Relaxed surfaces of AuNi8Sn4Te8 (P63/mmc)

Miller indices refer to the conventional cell with roughly a = 7.8 Å, c = 16.5 Å. A slab's termination, or an adsorbate's site, needn't be the most stable one. Unless it was free, the lattice is the bulk crystal's, which may come from another functional.

A (0001) slab with CO2H added as an adsorbate (4 Au, 1 C, 1 H, 32 Ni, 2 O, 16 Sn and 32 Te atoms), relaxed in r2SCAN with the first 67 atoms held:
88
Lattice="7.8727 0 0 0 13.6359 0 0 0 30.8053" pbc="T T F"
Au 0 13.613 6.138
Te 2.043 1.193 7.466
Te 5.83 1.193 7.466
Te 0 4.566 7.5
Te 3.936 4.571 7.504
Te 1.972 7.94 7.513
Te 5.9 7.94 7.513
Te 0 11.245 7.466
Te 3.936 11.344 7.499
Ni 1.963 3.442 8.702
Ni 5.909 3.442 8.702
Ni 0 6.818 8.717
Ni 3.936 6.818 8.722
Ni 1.983 10.21 8.708
Ni 5.89 10.21 8.708
Ni 3.936 13.611 8.69
Ni 0 0.006 8.798
Sn 0 2.284 10.01
Sn 3.936 2.288 9.992
Sn 1.975 5.693 10.016
Sn 5.898 5.693 10.016
Sn 0 9.074 9.996
Sn 3.936 9.074 10.011
Sn 1.967 12.494 10.004
Sn 5.906 12.494 10.004
Ni 1.94 3.423 11.346
Ni 5.932 3.423 11.346
Ni 2.001 10.247 11.349
Ni 5.872 10.247 11.349
Ni 3.936 13.602 11.33
Ni 0 0 11.387
Ni 0 6.779 11.366
Ni 3.936 6.818 11.402
Te 2.05 1.179 12.526
Te 5.823 1.179 12.526
Te 3.936 4.446 12.533
Te 1.886 8.006 12.536
Te 5.987 8.006 12.536
Te 0 11.274 12.53
Te 0 4.533 12.567
Te 3.936 11.373 12.561
Au 3.936 6.828 14.152
Au 0 13.626 14.153
Te 3.936 2.285 15.738
Te 0 9.081 15.744
Te 0 2.372 15.773
Te 1.886 5.639 15.779
Te 5.986 5.639 15.779
Te 3.936 9.18 15.775
Te 2.05 12.448 15.769
Te 5.822 12.448 15.769
Ni 0 0 16.904
Ni 3.936 0.039 16.939
Ni 3.936 6.818 16.918
Ni 1.996 3.395 16.959
Ni 5.877 3.395 16.959
Ni 0 6.852 16.976
Ni 1.935 10.207 16.956
Ni 5.937 10.207 16.956
Sn 1.962 1.125 18.289
Sn 5.911 1.125 18.289
Sn 0 4.53 18.313
Sn 3.936 4.534 18.295
Sn 1.97 7.96 18.301
Sn 5.903 7.96 18.301
Sn 0 11.38 18.295
Sn 3.936 11.38 18.309
Ni 0 0.003 19.583
Ni 1.976 3.382 19.6
Ni 5.899 3.379 19.602
Ni 0.002 6.846 19.611
Ni 3.935 6.813 19.638
Ni 1.953 10.243 19.594
Ni 5.922 10.241 19.595
Ni 3.937 13.633 19.587
Te 0.001 2.25 20.795
Te 3.936 2.251 20.8
Te 1.92 5.641 20.787
Te 5.952 5.642 20.776
Te 0.002 9.11 20.805
Te 3.937 9.162 20.776
Te 1.962 12.514 20.788
Te 5.911 12.513 20.788
Au 3.954 6.835 22.339
C 4.04 6.786 24.38
O 5.238 6.344 24.825
O 3.147 7.108 25.114
H 5.196 6.36 25.798

A (0001) slab with CO2H added as an adsorbate (4 Au, 1 C, 1 H, 32 Ni, 2 O, 16 Sn and 32 Te atoms), relaxed in r2SCAN with the first 67 atoms held:
88
Lattice="7.8727 0 0 0 13.6359 0 0 0 30.8053" pbc="T T F"
Au 0 13.613 6.138
Te 2.043 1.193 7.466
Te 5.83 1.193 7.466
Te 0 4.566 7.5
Te 3.936 4.571 7.504
Te 1.972 7.94 7.513
Te 5.9 7.94 7.513
Te 0 11.245 7.466
Te 3.936 11.344 7.499
Ni 1.963 3.442 8.702
Ni 5.909 3.442 8.702
Ni 0 6.818 8.717
Ni 3.936 6.818 8.722
Ni 1.983 10.21 8.708
Ni 5.89 10.21 8.708
Ni 3.936 13.611 8.69
Ni 0 0.006 8.798
Sn 0 2.284 10.01
Sn 3.936 2.288 9.992
Sn 1.975 5.693 10.016
Sn 5.898 5.693 10.016
Sn 0 9.074 9.996
Sn 3.936 9.074 10.011
Sn 1.967 12.494 10.004
Sn 5.906 12.494 10.004
Ni 1.94 3.423 11.346
Ni 5.932 3.423 11.346
Ni 2.001 10.247 11.349
Ni 5.872 10.247 11.349
Ni 3.936 13.602 11.33
Ni 0 0 11.387
Ni 0 6.779 11.366
Ni 3.936 6.818 11.402
Te 2.05 1.179 12.526
Te 5.823 1.179 12.526
Te 3.936 4.446 12.533
Te 1.886 8.006 12.536
Te 5.987 8.006 12.536
Te 0 11.274 12.53
Te 0 4.533 12.567
Te 3.936 11.373 12.561
Au 3.936 6.828 14.152
Au 0 13.626 14.153
Te 3.936 2.285 15.738
Te 0 9.081 15.744
Te 0 2.372 15.773
Te 1.886 5.639 15.779
Te 5.986 5.639 15.779
Te 3.936 9.18 15.775
Te 2.05 12.448 15.769
Te 5.822 12.448 15.769
Ni 0 0 16.904
Ni 3.936 0.039 16.939
Ni 3.936 6.818 16.918
Ni 1.996 3.395 16.959
Ni 5.877 3.395 16.959
Ni 0 6.852 16.976
Ni 1.935 10.207 16.956
Ni 5.937 10.207 16.956
Sn 1.962 1.125 18.289
Sn 5.911 1.125 18.289
Sn 0 4.53 18.313
Sn 3.936 4.534 18.295
Sn 1.97 7.96 18.301
Sn 5.903 7.96 18.301
Sn 0 11.38 18.295
Sn 3.936 11.38 18.309
Ni 0 0.011 19.587
Ni 1.971 3.401 19.606
Ni 5.901 3.401 19.605
Ni 0.001 6.813 19.592
Ni 3.937 6.795 19.563
Ni 1.948 10.244 19.612
Ni 5.924 10.243 19.611
Ni 3.936 13.634 19.587
Te 0 2.274 20.797
Te 3.936 2.263 20.79
Te 1.965 5.678 20.789
Te 5.91 5.679 20.788
Te 0 9.081 20.808
Te 3.937 9.093 20.757
Te 1.963 12.519 20.794
Te 5.91 12.519 20.794
Au 3.946 7.693 22.846
O 3.947 4.65 23.179
C 3.963 5.214 24.268
O 3.97 6.482 24.503
H 3.972 4.625 25.202

A (0001) slab (4 Au, 32 Ni, 16 Sn and 32 Te atoms), relaxed in r2SCAN with the first 67 atoms held:
84
Lattice="7.8727 0 0 0 13.6359 0 0 0 30.8053" pbc="T T F"
Au 0 13.613 6.138
Te 2.043 1.193 7.466
Te 5.83 1.193 7.466
Te 0 4.566 7.5
Te 3.936 4.571 7.504
Te 1.972 7.94 7.513
Te 5.9 7.94 7.513
Te 0 11.245 7.466
Te 3.936 11.344 7.499
Ni 1.963 3.442 8.702
Ni 5.909 3.442 8.702
Ni 0 6.818 8.717
Ni 3.936 6.818 8.722
Ni 1.983 10.21 8.708
Ni 5.89 10.21 8.708
Ni 3.936 13.611 8.69
Ni 0 0.006 8.798
Sn 0 2.284 10.01
Sn 3.936 2.288 9.992
Sn 1.975 5.693 10.016
Sn 5.898 5.693 10.016
Sn 0 9.074 9.996
Sn 3.936 9.074 10.011
Sn 1.967 12.494 10.004
Sn 5.906 12.494 10.004
Ni 1.94 3.423 11.346
Ni 5.932 3.423 11.346
Ni 2.001 10.247 11.349
Ni 5.872 10.247 11.349
Ni 3.936 13.602 11.33
Ni 0 0 11.387
Ni 0 6.779 11.366
Ni 3.936 6.818 11.402
Te 2.05 1.179 12.526
Te 5.823 1.179 12.526
Te 3.936 4.446 12.533
Te 1.886 8.006 12.536
Te 5.987 8.006 12.536
Te 0 11.274 12.53
Te 0 4.533 12.567
Te 3.936 11.373 12.561
Au 3.936 6.828 14.152
Au 0 13.626 14.153
Te 3.936 2.285 15.738
Te 0 9.081 15.744
Te 0 2.372 15.773
Te 1.886 5.639 15.779
Te 5.986 5.639 15.779
Te 3.936 9.18 15.775
Te 2.05 12.448 15.769
Te 5.822 12.448 15.769
Ni 0 0 16.904
Ni 3.936 0.039 16.939
Ni 3.936 6.818 16.918
Ni 1.996 3.395 16.959
Ni 5.877 3.395 16.959
Ni 0 6.852 16.976
Ni 1.935 10.207 16.956
Ni 5.937 10.207 16.956
Sn 1.962 1.125 18.289
Sn 5.911 1.125 18.289
Sn 0 4.53 18.313
Sn 3.936 4.534 18.295
Sn 1.97 7.96 18.301
Sn 5.903 7.96 18.301
Sn 0 11.38 18.295
Sn 3.936 11.38 18.309
Ni 3.937 6.814 19.505
Ni 0 0 19.582
Ni 3.936 0.001 19.586
Ni 1.973 3.378 19.604
Ni 5.899 3.378 19.604
Ni 0 6.845 19.612
Ni 1.952 10.246 19.598
Ni 5.921 10.246 19.598
Te 0 2.245 20.799
Te 3.936 2.25 20.805
Te 1.893 5.626 20.839
Te 5.98 5.625 20.839
Te 0 9.109 20.806
Te 3.936 9.207 20.837
Te 1.964 12.514 20.792
Te 5.909 12.514 20.792
Au 3.937 6.842 22.165

A (0001) slab (4 Au, 32 Ni, 16 Sn and 32 Te atoms), relaxed in HSE06+D4 with the first 67 atoms held:
84
Lattice="7.8727 0 0 0 13.6359 0 0 0 30.8053" pbc="T T F"
Au 0 13.613 6.138
Te 2.043 1.193 7.466
Te 5.83 1.193 7.466
Te 0 4.566 7.5
Te 3.936 4.571 7.504
Te 1.972 7.94 7.513
Te 5.9 7.94 7.513
Te 0 11.245 7.466
Te 3.936 11.344 7.499
Ni 1.963 3.442 8.702
Ni 5.909 3.442 8.702
Ni 0 6.818 8.717
Ni 3.936 6.818 8.722
Ni 1.983 10.21 8.708
Ni 5.89 10.21 8.708
Ni 3.936 13.611 8.69
Ni 0 0.006 8.798
Sn 0 2.284 10.01
Sn 3.936 2.288 9.992
Sn 1.975 5.693 10.016
Sn 5.898 5.693 10.016
Sn 0 9.074 9.996
Sn 3.936 9.074 10.011
Sn 1.967 12.494 10.004
Sn 5.906 12.494 10.004
Ni 1.94 3.423 11.346
Ni 5.932 3.423 11.346
Ni 2.001 10.247 11.349
Ni 5.872 10.247 11.349
Ni 3.936 13.602 11.33
Ni 0 0 11.387
Ni 0 6.779 11.366
Ni 3.936 6.818 11.402
Te 2.05 1.179 12.526
Te 5.823 1.179 12.526
Te 3.936 4.446 12.533
Te 1.886 8.006 12.536
Te 5.987 8.006 12.536
Te 0 11.274 12.53
Te 0 4.533 12.567
Te 3.936 11.373 12.561
Au 3.936 6.828 14.152
Au 0 13.626 14.153
Te 3.936 2.285 15.738
Te 0 9.081 15.744
Te 0 2.372 15.773
Te 1.886 5.639 15.779
Te 5.986 5.639 15.779
Te 3.936 9.18 15.775
Te 2.05 12.448 15.769
Te 5.822 12.448 15.769
Ni 0 0 16.904
Ni 3.936 0.039 16.939
Ni 3.936 6.818 16.918
Ni 1.996 3.395 16.959
Ni 5.877 3.395 16.959
Ni 0 6.852 16.976
Ni 1.935 10.207 16.956
Ni 5.937 10.207 16.956
Sn 1.962 1.125 18.289
Sn 5.911 1.125 18.289
Sn 0 4.53 18.313
Sn 3.936 4.534 18.295
Sn 1.97 7.96 18.301
Sn 5.903 7.96 18.301
Sn 0 11.38 18.295
Sn 3.936 11.38 18.309
Ni 3.936 6.811 19.497
Ni 0 -0.001 19.579
Ni 1.971 3.381 19.6
Ni 5.902 3.381 19.6
Ni 0 6.846 19.612
Ni 1.954 10.249 19.596
Ni 5.919 10.249 19.596
Ni 3.936 13.633 19.583
Te 0 2.251 20.749
Te 1.968 12.52 20.747
Te 5.905 12.52 20.747
Te 3.936 2.249 20.753
Te 1.901 5.638 20.783
Te 5.971 5.638 20.783
Te 0 9.119 20.759
Te 3.936 9.205 20.78
Au 3.936 6.85 22.138

A (0001) slab with CO2H added as an adsorbate (4 Au, 1 C, 1 H, 32 Ni, 2 O, 16 Sn and 32 Te atoms), relaxed in HSE06+D4 with the first 67 atoms held:
88
Lattice="7.8727 0 0 0 13.6359 0 0 0 30.8053" pbc="T T F"
Au 0 13.613 6.138
Te 2.043 1.193 7.466
Te 5.83 1.193 7.466
Te 0 4.566 7.5
Te 3.936 4.571 7.504
Te 1.972 7.94 7.513
Te 5.9 7.94 7.513
Te 0 11.245 7.466
Te 3.936 11.344 7.499
Ni 1.963 3.442 8.702
Ni 5.909 3.442 8.702
Ni 0 6.818 8.717
Ni 3.936 6.818 8.722
Ni 1.983 10.21 8.708
Ni 5.89 10.21 8.708
Ni 3.936 13.611 8.69
Ni 0 0.006 8.798
Sn 0 2.284 10.01
Sn 3.936 2.288 9.992
Sn 1.975 5.693 10.016
Sn 5.898 5.693 10.016
Sn 0 9.074 9.996
Sn 3.936 9.074 10.011
Sn 1.967 12.494 10.004
Sn 5.906 12.494 10.004
Ni 1.94 3.423 11.346
Ni 5.932 3.423 11.346
Ni 2.001 10.247 11.349
Ni 5.872 10.247 11.349
Ni 3.936 13.602 11.33
Ni 0 0 11.387
Ni 0 6.779 11.366
Ni 3.936 6.818 11.402
Te 2.05 1.179 12.526
Te 5.823 1.179 12.526
Te 3.936 4.446 12.533
Te 1.886 8.006 12.536
Te 5.987 8.006 12.536
Te 0 11.274 12.53
Te 0 4.533 12.567
Te 3.936 11.373 12.561
Au 3.936 6.828 14.152
Au 0 13.626 14.153
Te 3.936 2.285 15.738
Te 0 9.081 15.744
Te 0 2.372 15.773
Te 1.886 5.639 15.779
Te 5.986 5.639 15.779
Te 3.936 9.18 15.775
Te 2.05 12.448 15.769
Te 5.822 12.448 15.769
Ni 0 0 16.904
Ni 3.936 0.039 16.939
Ni 3.936 6.818 16.918
Ni 1.996 3.395 16.959
Ni 5.877 3.395 16.959
Ni 0 6.852 16.976
Ni 1.935 10.207 16.956
Ni 5.937 10.207 16.956
Sn 1.962 1.125 18.289
Sn 5.911 1.125 18.289
Sn 0 4.53 18.313
Sn 3.936 4.534 18.295
Sn 1.97 7.96 18.301
Sn 5.903 7.96 18.301
Sn 0 11.38 18.295
Sn 3.936 11.38 18.309
Ni -0.001 0.003 19.577
Ni 1.974 3.384 19.595
Ni 5.899 3.38 19.596
Ni 0.003 6.849 19.608
Ni 3.934 6.811 19.603
Ni 1.954 10.243 19.587
Ni 5.921 10.241 19.587
Ni 3.936 13.632 19.582
Te 0.001 2.256 20.742
Te 3.936 2.252 20.75
Te 1.929 5.651 20.728
Te 5.943 5.652 20.713
Te 3.937 9.151 20.713
Te 1.962 12.518 20.735
Te 5.91 12.516 20.736
Te 0.002 9.118 20.756
Au 3.956 6.838 22.266
C 4.051 6.739 24.304
O 5.254 6.325 24.737
O 3.153 7.015 25.044
H 5.218 6.316 25.706

A (0001) slab with CO2H added as an adsorbate (4 Au, 1 C, 1 H, 32 Ni, 2 O, 16 Sn and 32 Te atoms), relaxed in HSE06+D4 with the first 67 atoms held:
88
Lattice="7.8727 0 0 0 13.6359 0 0 0 30.8053" pbc="T T F"
Au 0 13.613 6.138
Te 2.043 1.193 7.466
Te 5.83 1.193 7.466
Te 0 4.566 7.5
Te 3.936 4.571 7.504
Te 1.972 7.94 7.513
Te 5.9 7.94 7.513
Te 0 11.245 7.466
Te 3.936 11.344 7.499
Ni 1.963 3.442 8.702
Ni 5.909 3.442 8.702
Ni 0 6.818 8.717
Ni 3.936 6.818 8.722
Ni 1.983 10.21 8.708
Ni 5.89 10.21 8.708
Ni 3.936 13.611 8.69
Ni 0 0.006 8.798
Sn 0 2.284 10.01
Sn 3.936 2.288 9.992
Sn 1.975 5.693 10.016
Sn 5.898 5.693 10.016
Sn 0 9.074 9.996
Sn 3.936 9.074 10.011
Sn 1.967 12.494 10.004
Sn 5.906 12.494 10.004
Ni 1.94 3.423 11.346
Ni 5.932 3.423 11.346
Ni 2.001 10.247 11.349
Ni 5.872 10.247 11.349
Ni 3.936 13.602 11.33
Ni 0 0 11.387
Ni 0 6.779 11.366
Ni 3.936 6.818 11.402
Te 2.05 1.179 12.526
Te 5.823 1.179 12.526
Te 3.936 4.446 12.533
Te 1.886 8.006 12.536
Te 5.987 8.006 12.536
Te 0 11.274 12.53
Te 0 4.533 12.567
Te 3.936 11.373 12.561
Au 3.936 6.828 14.152
Au 0 13.626 14.153
Te 3.936 2.285 15.738
Te 0 9.081 15.744
Te 0 2.372 15.773
Te 1.886 5.639 15.779
Te 5.986 5.639 15.779
Te 3.936 9.18 15.775
Te 2.05 12.448 15.769
Te 5.822 12.448 15.769
Ni 0 0 16.904
Ni 3.936 0.039 16.939
Ni 3.936 6.818 16.918
Ni 1.996 3.395 16.959
Ni 5.877 3.395 16.959
Ni 0 6.852 16.976
Ni 1.935 10.207 16.956
Ni 5.937 10.207 16.956
Sn 1.962 1.125 18.289
Sn 5.911 1.125 18.289
Sn 0 4.53 18.313
Sn 3.936 4.534 18.295
Sn 1.97 7.96 18.301
Sn 5.903 7.96 18.301
Sn 0 11.38 18.295
Sn 3.936 11.38 18.309
Ni 0 0.02 19.576
Ni 1.977 3.381 19.597
Ni 5.896 3.381 19.597
Ni 0 6.833 19.589
Ni 3.936 6.796 19.6
Ni 1.948 10.246 19.586
Ni 5.925 10.246 19.585
Ni 3.936 13.623 19.573
Te 3.937 2.242 20.73
Te 1.916 5.647 20.727
Te 5.956 5.647 20.727
Te 0 9.103 20.747
Te 1.959 12.526 20.736
Te 5.914 12.526 20.736
Te 0 2.279 20.753
Te 3.937 9.232 20.757
Au 3.933 7.111 22.258
O 3.932 4.219 23.123
C 3.936 4.94 24.108
O 3.938 6.22 24.134
H 3.939 4.5 25.121
